Relaxed structures from a DFT study of an As vacancy near the interface of Al2O3 on cation-terminated In0.5Ga0.5As(001)

They can include metastable forms and reference structures, such as a clean host or a free molecule. Learned potentials proposed many of the starting structures, and made any amorphous part.

A periodic cell (Al58As47Ga28H2In28O98, charge -4, net moment 1 μB), relaxed in r2SCAN:
261
Lattice="11.849 0 0 0 11.7451 0 0.4268 0.5867 31.418" pbc="T T T"
In 6.615 5.513 0.046
In 0.464 0.094 0.099
Ga 9.164 3.126 0.102
O 7.962 10.627 0.12
Ga 2.716 3.394 0.327
In 11.422 6.614 0.325
In 6.199 0.063 0.48
Ga 2.932 9.168 0.892
Ga 9.006 9.283 0.918
As 4.304 4.886 1.593
As 7.654 1.871 1.669
As 10.271 4.708 1.688
As 7.502 7.541 1.742
As 1.718 1.68 1.811
As 1.534 7.503 1.874
As 10.564 10.813 1.925
As 4.451 10.644 2.012
In 0.1 3.226 3.145
In 5.879 3.358 3.09
Ga 8.857 6.14 3.23
Ga 9.009 0.408 3.268
Ga 3.028 6.087 3.302
In 6.021 8.983 3.341
Ga 3.038 0.386 3.421
In 0.095 9.159 3.38
As 7.654 10.542 4.642
As 10.369 1.866 4.708
As 1.66 4.638 4.744
As 7.543 4.675 4.692
As 10.31 7.572 4.678
As 4.502 1.805 4.766
As 4.333 7.61 4.781
As 1.724 10.586 4.826
In 6.115 0.232 6.238
In 11.835 0.25 6.229
Ga 3.056 3.212 6.228
Ga 8.992 3.268 6.191
In 5.987 6.144 6.225
In 0.088 6.172 6.191
Ga 9.05 9.131 6.158
Ga 3.041 9.105 6.287
Ga 7.527 1.922 7.537
As 7.578 7.693 7.629
As 1.621 1.777 7.666
As 4.409 4.669 7.728
As 10.335 4.752 7.663
As 1.62 7.669 7.696
As 4.415 10.573 7.687
As 10.086 10.726 7.687
In 11.759 9.223 9.008
Ga 3.014 0.318 9.103
Ga 3.008 6.176 9.112
Ga 8.935 6.215 9.086
In 6.06 3.174 9.224
In 11.816 3.187 9.192
In 6.058 9.182 9.21
As 10.072 1.686 10.44
As 1.569 10.613 10.542
As 7.751 10.704 10.477
As 4.356 1.769 10.642
As 1.62 4.729 10.571
As 7.594 4.795 10.64
As 4.379 7.643 10.574
As 10.29 7.674 10.586
In 11.775 0.394 11.945
Ga 2.941 9.107 11.941
In 6.078 0.263 11.96
Ga 2.969 3.259 12.012
Ga 9.035 3.274 11.974
In 11.888 6.204 12.049
Ga 8.83 9.129 11.985
In 5.997 6.236 12.094
As 4.353 10.556 13.347
As 1.571 1.836 13.471
As 7.609 1.856 13.464
As 4.375 4.698 13.494
As 1.631 7.685 13.548
As 10.267 10.539 13.472
As 10.334 4.709 13.573
As 7.627 7.642 13.625
Ga 3.013 0.306 14.711
Ga 8.963 0.347 14.857
Ga 3.023 6.164 14.918
In 5.942 9.194 14.878
In 5.953 3.216 14.959
In 11.761 9.051 15.013
In 11.906 3.261 15.084
Ga 8.98 6.106 15.069
As 1.578 10.725 16.21
As 4.47 1.5 16.299
As 7.452 10.793 16.31
As 4.476 7.604 16.381
As 10.347 1.63 16.502
As 7.61 4.555 16.533
As 1.76 4.734 16.49
As 10.367 7.481 16.68
Ga 2.875 9.085 17.395
Ga 8.75 9.142 17.494
Ga 3.075 2.939 17.603
In 6.398 6.477 17.768
In 0.404 0.523 17.996
Ga 8.87 2.876 17.993
In 6.091 0.442 18.217
O 1.542 8.002 18.178
In 0.453 6.21 18.264
O 7.386 8.175 18.402
O 1.646 2.133 18.587
O 7.874 1.52 18.926
O 4.356 3.333 18.944
H 9.627 3.75 19.038
O 2.814 10.042 19.103
O 8.764 10.172 19.151
O 3.424 6.029 19.521
O 4.372 0.699 19.602
Al 1.382 8.991 19.599
O 5.724 10.209 19.719
O 0.769 4.645 19.763
Al 4.63 4.841 19.775
O 6.116 5.836 19.793
Al 7.232 9.305 19.764
O 11.532 9.343 19.861
O 11.696 11.767 19.956
Al 1.192 2.976 20.058
Al 10.227 10.648 20.126
Al 4.07 10.783 20.137
O 11.828 6.976 20.501
Al 4.412 2.25 20.555
Al 8.061 1.474 20.729
O 11.513 2.509 20.813
O 6.319 2.203 20.899
Al 3.152 6.821 20.998
O 2.31 8.324 20.962
O 9.626 0.501 21.119
O 2.639 2.937 21.087
Al 0.514 5.525 21.244
O 7.252 8.209 21.206
O 4.803 4.027 21.369
Al 6.249 6.714 21.354
Al 11.054 8.355 21.355
O 9.64 9.57 21.446
O 8.614 3.097 21.504
Al 11.476 0.848 21.622
O 3.242 10.618 21.813
Al 10.347 3.286 21.936
Al 6.756 3.686 21.903
O 7.394 11.912 21.896
O 2.181 5.666 21.998
O 4.606 6.935 21.995
O 4.353 1.21 22.161
O 11.017 4.909 22.232
O 1.303 0.917 22.378
Al 3.126 4.079 22.429
O 6.978 5.435 22.354
O 9.945 7.398 22.482
Al 8.54 8.554 22.503
O 0.39 9.052 22.541
Al 2.207 9.249 22.482
Al 6.037 1.084 22.579
Al 9.033 11.468 22.788
Al 2.931 12.114 22.806
O 10.917 11.437 23.037
O 11.07 2.307 23.236
O 6.57 2.686 23.349
Al 10.34 6.028 23.49
O 1.66 3.738 23.603
O 2.932 8.094 23.644
O 4.215 4.742 23.695
O 8.587 9.956 23.684
Al 1.1 2.049 23.786
Al 3.858 6.551 23.809
O 7.658 7.669 23.835
Al 11.856 10.221 23.837
O 8.886 1.152 23.921
Al 7.336 5.97 24.038
O 1.839 10.324 24.088
O 9.01 5.15 24.21
O 2.856 1.287 24.345
O 6.221 12.178 24.341
O 11.815 6.342 24.442
Al 7.38 1.75 24.58
Al 1.243 5.088 24.737
O 5.327 6.793 24.745
Al 10.373 1.636 24.875
Al 8.218 8.912 25.107
Al 2.451 8.971 25.111
O 12.152 1.395 25.211
Al 5.098 4.642 25.246
O 6.861 4.763 25.232
O 11.067 9.525 25.242
O 2.689 5.924 25.257
O 6.392 9.512 25.38
O 9.533 7.525 25.548
O 10.309 3.321 25.748
Al 8.608 4.104 25.679
Al 11.46 7.744 25.721
Al 6.115 11.196 25.821
Al 3.752 1.444 25.876
O 4.696 3.002 25.945
Al 5.439 8.133 25.923
O 7.892 2.488 26.038
O 1.296 8.287 26.217
O 3.774 8.741 26.225
O 9.801 12.188 26.225
O 1.095 4.269 26.304
O 4.61 11.764 26.494
O 8.633 9.662 26.696
Al 10.33 10.468 26.717
Al 0.798 1.005 26.831
O 4.601 5.331 26.911
Al 2.681 5.076 27.038
O 2.45 1.46 27.105
Al 11.473 3.629 27.088
O 11.204 6.541 27.066
Al 9.439 6.621 27.064
O 6.638 7.434 27.067
O 12.149 11.132 27.062
O 8.812 4.999 27.21
O 6.992 12.015 27.162
Al 8.524 1.206 27.329
Al 2.649 8.066 27.617
Al 4.937 3.622 27.731
O 11.597 2.023 27.832
O 1.961 6.421 27.988
Al 7.66 8.798 28.048
Al 5.688 6.292 28.148
O 3.18 3.77 28.188
O 10.859 9.418 28.216
O 4.972 2.036 28.436
O 6.375 4.551 28.429
O 4.218 7.523 28.393
O 6.065 9.671 28.413
Al 5.477 12.04 28.359
O 8.919 2.583 28.454
Al 12.152 6.17 28.49
O 8.911 7.441 28.458
Al 0.4 10.387 28.638
Al 8.136 4.142 28.675
O 11.811 4.449 28.678
O 2 9.492 28.69
Al 3.139 1.914 28.755
O 9.299 11.976 28.767
O 3.768 11.848 29.117
Al 10.596 1.388 29.207
Al 5.232 8.519 29.449
Al 10.019 8.45 29.486
O 8.454 9.475 29.515
O 6.246 7.084 29.726
O 11.469 7.171 29.697
O 11.787 11.746 29.71
Al 3.065 10.442 29.778
Al 8.144 11.139 29.803
O 6.584 11.994 29.816
O 1.768 2.088 29.878
Al 0.699 3.493 30.037
O 8.597 4.672 30.279
O 10.962 2.618 30.555
O 4.207 9.341 30.589
H 4.144 3.328 30.717
O 1.53 4.646 31.04
O 10.473 8.825 31.19
O 2.166 10.769 31.239

A periodic cell (Al58As47Ga28H2In28O98, charge -3), relaxed in r2SCAN:
261
Lattice="11.849 0 0 0 11.7451 0 0.4268 0.5867 31.418" pbc="T T T"
In 6.555 5.639 0.046
In 0.519 0.083 0.136
Ga 9.11 3.125 0.102
O 7.94 10.608 0.144
Ga 2.738 3.318 0.263
In 11.44 6.625 0.297
In 6.179 0.056 0.495
Ga 2.957 9.154 0.89
Ga 9.019 9.28 0.892
As 4.439 4.731 1.544
As 10.307 4.687 1.646
As 7.688 1.818 1.677
As 7.573 7.465 1.744
As 1.781 1.663 1.829
As 1.593 7.449 1.838
As 10.603 10.768 1.918
As 4.473 10.609 2.029
In 0.131 3.202 3.125
In 5.967 3.26 3.161
Ga 3.151 6.067 3.233
Ga 8.93 6.06 3.244
Ga 9.074 0.372 3.269
In 6.046 8.937 3.322
Ga 3.082 0.348 3.447
In 0.148 9.101 3.366
As 7.708 10.484 4.599
As 10.419 1.839 4.701
As 1.758 4.609 4.662
As 7.599 4.633 4.716
As 10.362 7.524 4.663
As 4.55 1.745 4.799
As 4.389 7.562 4.769
As 1.753 10.544 4.818
Ga 9.095 9.083 6.144
In 6.189 0.161 6.245
In 11.877 0.216 6.232
Ga 3.097 3.184 6.221
Ga 9.049 3.221 6.21
In 0.171 6.123 6.151
In 6.035 6.106 6.241
Ga 3.075 9.068 6.278
Ga 7.591 1.862 7.558
As 10.398 4.725 7.635
As 7.617 7.67 7.62
As 1.654 1.755 7.651
As 4.442 4.636 7.721
As 1.658 7.632 7.679
As 4.453 10.532 7.672
As 10.117 10.688 7.666
In 11.789 9.188 9.001
Ga 3.048 0.29 9.091
Ga 3.041 6.146 9.112
Ga 8.983 6.188 9.068
In 6.089 3.128 9.216
In 11.85 3.159 9.195
In 6.088 9.15 9.217
As 10.093 1.66 10.421
As 1.595 10.589 10.522
As 7.777 10.685 10.462
As 4.379 1.739 10.633
As 1.647 4.706 10.564
As 7.623 4.769 10.606
As 4.404 7.614 10.569
As 10.317 7.647 10.576
In 11.794 0.368 11.934
Ga 2.961 9.085 11.935
In 6.101 0.233 11.958
Ga 2.992 3.234 12.008
Ga 9.053 3.249 11.96
In 11.912 6.178 12.048
Ga 8.851 9.108 11.975
In 6.026 6.201 12.084
As 4.367 10.536 13.34
As 1.585 1.816 13.459
As 7.621 1.84 13.452
As 4.395 4.675 13.486
As 1.647 7.668 13.539
As 10.284 10.518 13.459
As 10.345 4.687 13.559
As 7.641 7.622 13.609
Ga 3.027 0.288 14.705
Ga 8.973 0.326 14.844
Ga 3.038 6.145 14.911
In 5.952 9.169 14.873
In 5.966 3.194 14.962
In 11.774 9.033 15.009
In 11.913 3.24 15.076
Ga 8.993 6.088 15.059
As 1.588 10.712 16.2
As 4.469 1.488 16.302
As 7.452 10.783 16.296
As 4.481 7.586 16.378
As 10.346 1.612 16.49
As 7.622 4.543 16.527
As 1.762 4.722 16.479
As 10.369 7.47 16.672
Ga 2.881 9.072 17.392
Ga 8.745 9.132 17.483
Ga 3.069 2.93 17.606
In 6.405 6.461 17.767
In 0.408 0.515 17.981
Ga 8.868 2.855 17.988
In 6.083 0.425 18.221
O 1.537 7.999 18.17
In 0.458 6.202 18.256
O 7.381 8.167 18.396
O 1.632 2.132 18.587
O 7.854 1.516 18.926
O 4.344 3.335 18.945
H 9.632 3.717 19.036
O 2.811 10.039 19.095
O 8.753 10.171 19.135
O 3.402 6.029 19.515
O 4.361 0.704 19.607
Al 1.371 8.993 19.588
O 5.72 10.223 19.702
O 0.744 4.642 19.761
Al 4.611 4.846 19.773
O 6.1 5.837 19.792
Al 7.223 9.303 19.753
O 11.522 9.348 19.851
O 11.68 11.772 19.939
Al 1.176 2.976 20.058
Al 10.211 10.648 20.112
Al 4.058 10.789 20.133
O 11.812 6.98 20.493
Al 4.398 2.256 20.558
Al 8.041 1.486 20.731
O 11.502 2.51 20.834
O 6.302 2.217 20.905
Al 3.13 6.824 20.991
O 2.295 8.331 20.955
O 9.608 0.507 21.11
O 2.622 2.941 21.087
Al 0.49 5.528 21.24
O 7.233 8.216 21.202
Al 11.038 8.358 21.346
O 4.782 4.038 21.372
Al 6.231 6.721 21.351
O 9.626 9.569 21.43
O 8.598 3.106 21.509
Al 11.467 0.837 21.597
O 3.222 10.633 21.808
Al 10.329 3.291 21.949
Al 6.742 3.702 21.906
O 7.38 11.937 21.914
O 2.158 5.671 21.994
O 4.584 6.94 21.988
O 4.334 1.224 22.174
O 10.991 4.919 22.232
O 1.279 0.932 22.386
Al 3.106 4.088 22.426
O 6.96 5.451 22.363
O 9.926 7.407 22.481
Al 8.525 8.567 22.496
O 0.373 9.059 22.535
Al 2.191 9.259 22.472
Al 6.019 1.104 22.592
Al 9.022 11.493 22.788
Al 2.908 12.125 22.811
O 10.907 11.453 23.019
O 11.043 2.355 23.279
O 6.554 2.707 23.357
Al 10.311 6.035 23.488
O 1.643 3.75 23.607
O 2.916 8.107 23.637
O 4.193 4.754 23.697
O 8.582 9.975 23.673
Al 1.06 2.068 23.786
Al 3.842 6.564 23.798
O 7.644 7.695 23.84
Al 11.841 10.236 23.821
O 8.882 1.16 23.941
Al 7.298 5.998 24.051
O 1.821 10.335 24.082
O 8.982 5.183 24.247
O 6.208 0.462 24.364
O 2.831 1.287 24.359
O 11.784 6.361 24.444
Al 7.376 1.773 24.58
Al 1.214 5.106 24.727
O 5.319 6.824 24.722
Al 10.343 1.684 24.911
Al 8.21 8.945 25.098
Al 2.43 8.98 25.102
O 12.125 1.439 25.233
Al 5.07 4.635 25.24
O 2.658 5.946 25.245
O 11.052 9.558 25.236
O 6.826 4.79 25.251
O 6.386 9.548 25.386
O 9.51 7.569 25.565
Al 8.566 4.144 25.723
Al 11.432 7.766 25.715
O 10.273 3.362 25.808
Al 6.121 11.232 25.849
Al 3.733 1.451 25.882
Al 5.431 8.163 25.892
O 7.872 2.516 26.037
O 4.663 3.015 25.96
O 1.273 8.311 26.219
O 3.758 8.748 26.218
O 9.782 0.498 26.279
O 1.07 4.293 26.306
O 4.611 11.791 26.528
O 8.621 9.707 26.69
Al 10.318 10.507 26.7
Al 0.784 1.034 26.836
O 4.557 5.355 26.89
Al 2.652 5.097 27.018
O 2.436 1.474 27.122
Al 11.463 3.651 27.11
O 11.171 6.552 27.06
Al 9.406 6.653 27.069
O 6.601 7.47 27.074
O 12.141 11.16 27.062
O 6.991 12.047 27.204
O 8.729 5.057 27.259
Al 8.494 1.294 27.384
Al 2.638 8.083 27.604
Al 4.886 3.653 27.738
O 11.585 2.042 27.867
O 1.947 6.442 27.979
Al 7.653 8.851 28.035
Al 5.625 6.334 28.13
O 3.136 3.796 28.195
O 10.853 9.442 28.198
O 4.197 7.547 28.41
O 6.062 9.706 28.417
Al 5.467 12.083 28.372
O 4.95 2.073 28.455
O 8.709 2.68 28.514
O 6.268 4.624 28.479
Al 12.139 6.195 28.467
O 8.887 7.479 28.469
Al 0.414 10.379 28.612
Al 8.008 4.238 28.736
O 11.796 4.478 28.698
O 2.009 9.505 28.688
Al 3.119 1.934 28.767
O 9.307 12.079 28.84
O 3.754 11.88 29.143
Al 10.702 1.329 29.27
Al 5.227 8.557 29.434
Al 10.016 8.484 29.467
O 8.466 9.532 29.496
O 6.227 7.117 29.737
O 11.462 7.191 29.68
O 11.842 11.714 29.734
Al 3.064 10.459 29.783
Al 8.142 11.188 29.816
O 6.567 12.015 29.841
O 1.743 2.099 29.898
Al 0.686 3.517 30.047
O 8.356 4.76 30.429
O 10.934 2.646 30.553
O 4.22 9.366 30.589
H 4.154 3.256 30.652
O 1.559 4.637 31.056
O 10.484 8.834 31.17
O 2.182 10.754 31.261

A periodic cell (Al58As47Ga28H2In28O98, charge -2, net moment 1 μB), relaxed in r2SCAN:
261
Lattice="11.849 0 0 0 11.7451 0 0.4268 0.5867 31.418" pbc="T T T"
In 0.54 0.104 0.135
Ga 9.114 3.138 0.099
In 6.558 5.66 0.06
O 7.922 10.595 0.16
Ga 2.745 3.321 0.271
In 11.436 6.638 0.3
In 6.179 0.069 0.496
Ga 2.963 9.165 0.894
Ga 9.011 9.279 0.908
As 4.46 4.729 1.571
As 7.695 1.83 1.677
As 10.303 4.707 1.66
As 1.597 7.459 1.842
As 7.578 7.47 1.815
As 1.82 1.665 1.86
As 10.6 10.788 1.912
As 4.481 10.619 2.037
In 0.158 3.239 3.097
In 5.999 3.267 3.184
Ga 3.173 6.089 3.227
Ga 9.083 0.399 3.266
Ga 8.94 6.045 3.305
In 0.154 9.126 3.345
In 6.063 8.998 3.369
Ga 3.133 0.353 3.486
As 10.443 1.871 4.677
As 1.768 4.639 4.654
As 10.352 7.59 4.681
As 7.674 10.614 4.673
As 7.639 4.569 4.801
As 4.407 7.577 4.78
As 1.767 10.545 4.82
As 4.609 1.761 4.859
In 0.19 6.18 6.116
Ga 9.041 9.147 6.137
In 11.906 0.262 6.182
Ga 3.103 3.203 6.198
In 6.056 6.107 6.229
Ga 9.131 3.164 6.314
Ga 3.095 9.084 6.276
In 6.261 0.323 6.475
As 1.666 1.771 7.637
As 10.44 4.786 7.625
As 7.611 7.695 7.613
As 10.115 10.771 7.633
As 4.476 4.611 7.696
As 1.663 7.66 7.68
As 4.459 10.557 7.687
Ga 8.325 1.465 7.987
Ga 8.986 6.207 9.039
In 11.763 9.209 9.026
Ga 3.032 0.285 9.083
In 6.132 2.983 9.077
Ga 3.05 6.129 9.106
In 11.874 3.199 9.153
In 6.062 9.139 9.219
As 10.06 1.699 10.325
As 7.596 4.717 10.49
As 1.589 10.585 10.513
As 7.749 10.66 10.467
As 4.395 1.714 10.594
As 1.653 4.704 10.561
As 4.388 7.601 10.563
As 10.3 7.645 10.569
In 11.737 0.313 11.889
Ga 8.991 3.248 11.916
Ga 2.945 9.066 11.938
Ga 3.002 3.221 11.982
In 6.001 6.139 12.03
In 11.904 6.173 12.04
Ga 8.827 9.084 11.977
In 6.08 11.954 11.963
As 4.346 10.519 13.335
As 1.546 1.798 13.392
As 7.602 1.83 13.432
As 10.25 10.501 13.45
As 4.382 4.651 13.477
As 10.324 4.66 13.511
As 1.631 7.658 13.534
As 7.611 7.571 13.565
Ga 2.99 0.281 14.682
Ga 8.954 0.321 14.837
Ga 3.025 6.131 14.905
In 5.94 9.136 14.853
In 5.952 3.176 14.965
In 11.901 3.226 15.046
Ga 8.977 6.062 15.035
In 11.761 9.029 15.008
As 1.573 10.706 16.193
As 4.444 1.468 16.285
As 7.434 10.766 16.272
As 4.47 7.568 16.369
As 10.336 1.601 16.47
As 7.612 4.53 16.516
As 1.743 4.707 16.462
As 10.353 7.451 16.647
Ga 2.874 9.063 17.383
Ga 8.735 9.121 17.469
Ga 3.059 2.918 17.602
In 6.399 6.449 17.766
In 0.396 0.511 17.977
Ga 8.855 2.835 17.98
In 6.07 0.401 18.224
O 1.523 7.996 18.153
In 0.456 6.194 18.258
O 7.37 8.162 18.382
O 1.619 2.127 18.579
O 7.841 1.498 18.915
O 4.334 3.33 18.933
H 9.624 3.699 19.021
O 2.812 10.027 19.08
O 8.749 10.163 19.113
O 3.392 6.024 19.505
O 4.35 0.701 19.596
Al 1.366 8.985 19.58
Al 7.222 9.296 19.745
O 5.723 10.23 19.682
O 0.736 4.634 19.751
Al 4.599 4.838 19.768
O 6.09 5.83 19.784
O 11.519 9.346 19.842
O 11.668 11.77 19.927
Al 1.168 2.967 20.057
Al 10.202 10.642 20.105
Al 4.051 10.785 20.128
O 11.804 6.972 20.474
Al 4.393 2.249 20.558
Al 8.031 1.478 20.727
O 11.495 2.505 20.833
O 6.295 2.212 20.897
O 2.287 8.323 20.946
Al 3.123 6.816 20.985
O 9.598 0.497 21.102
O 2.617 2.936 21.082
Al 0.483 5.522 21.233
O 7.224 8.211 21.192
Al 6.224 6.714 21.346
Al 11.031 8.351 21.337
O 4.775 4.032 21.365
O 9.614 9.552 21.409
O 8.593 3.098 21.501
Al 11.46 0.831 21.594
O 3.213 10.626 21.796
Al 10.322 3.287 21.95
Al 6.737 3.695 21.901
O 7.373 11.934 21.916
O 2.149 5.665 21.984
O 4.577 6.935 21.98
O 4.329 1.211 22.169
O 10.987 4.916 22.227
O 1.272 0.928 22.384
Al 3.099 4.084 22.425
O 6.957 5.446 22.356
O 9.924 7.401 22.476
Al 8.52 8.56 22.489
O 0.366 9.053 22.527
Al 2.184 9.252 22.464
Al 6.012 1.098 22.599
Al 9.015 11.495 22.79
Al 2.9 12.116 22.813
O 10.9 11.445 23.006
O 11.035 2.353 23.281
O 6.551 2.703 23.353
Al 10.31 6.032 23.487
O 1.639 3.748 23.607
O 2.91 8.104 23.632
O 4.19 4.754 23.692
O 8.582 9.97 23.664
Al 1.055 2.066 23.785
Al 3.838 6.563 23.795
O 7.639 7.692 23.836
Al 11.836 10.232 23.813
O 8.879 1.157 23.948
Al 7.301 5.992 24.044
O 1.819 10.333 24.071
O 8.981 5.179 24.245
O 6.205 0.463 24.372
O 2.827 1.283 24.359
O 11.781 6.359 24.445
Al 7.372 1.776 24.584
Al 1.212 5.104 24.73
O 5.311 6.82 24.725
Al 10.337 1.691 24.919
Al 8.209 8.946 25.094
Al 2.429 8.98 25.098
O 12.12 1.443 25.235
Al 5.064 4.649 25.242
O 6.823 4.792 25.25
O 2.657 5.944 25.246
O 11.051 9.562 25.236
O 6.386 9.55 25.39
O 9.507 7.571 25.562
Al 8.562 4.148 25.728
Al 11.431 7.769 25.712
O 10.27 3.368 25.818
Al 3.731 1.456 25.882
Al 5.429 8.163 25.891
Al 6.121 11.234 25.858
O 7.87 2.52 26.041
O 4.656 3.026 25.965
O 1.272 8.315 26.218
O 3.757 8.75 26.217
O 9.781 0.506 26.292
O 1.067 4.298 26.313
O 4.612 11.801 26.537
O 8.621 9.711 26.687
Al 10.318 10.512 26.7
Al 0.782 1.041 26.838
O 4.554 5.364 26.899
Al 2.649 5.102 27.021
O 2.434 1.48 27.126
Al 11.461 3.66 27.118
O 11.168 6.562 27.064
Al 9.402 6.662 27.069
O 6.594 7.478 27.084
O 12.14 11.168 27.065
O 6.992 12.052 27.215
O 8.724 5.066 27.262
Al 8.492 1.304 27.394
Al 2.638 8.091 27.605
Al 4.883 3.663 27.742
O 11.591 2.052 27.879
O 1.948 6.451 27.982
Al 7.651 8.861 28.034
Al 5.62 6.343 28.14
O 3.131 3.803 28.205
O 10.851 9.455 28.208
O 4.195 7.559 28.421
O 6.062 9.719 28.425
Al 5.466 12.093 28.376
O 4.949 2.084 28.463
O 8.708 2.694 28.524
O 6.264 4.635 28.491
Al 12.138 6.209 28.468
O 8.885 7.486 28.471
Al 0.414 10.389 28.615
Al 8.005 4.252 28.741
O 11.801 4.491 28.708
O 2.008 9.513 28.695
Al 3.119 1.94 28.767
O 9.304 12.094 28.861
O 3.752 11.89 29.151
Al 10.704 1.338 29.279
Al 5.227 8.57 29.441
Al 10.011 8.492 29.469
O 8.463 9.539 29.5
O 11.466 7.205 29.686
O 11.849 11.726 29.744
O 6.224 7.127 29.754
Al 3.063 10.467 29.787
Al 8.137 11.193 29.825
O 1.754 2.112 29.92
O 6.565 12.026 29.852
Al 0.692 3.531 30.053
O 8.358 4.778 30.439
O 10.939 2.66 30.564
O 4.222 9.379 30.6
H 4.175 3.284 30.663
O 1.559 4.636 31.087
O 10.464 8.829 31.185
O 2.186 10.764 31.272
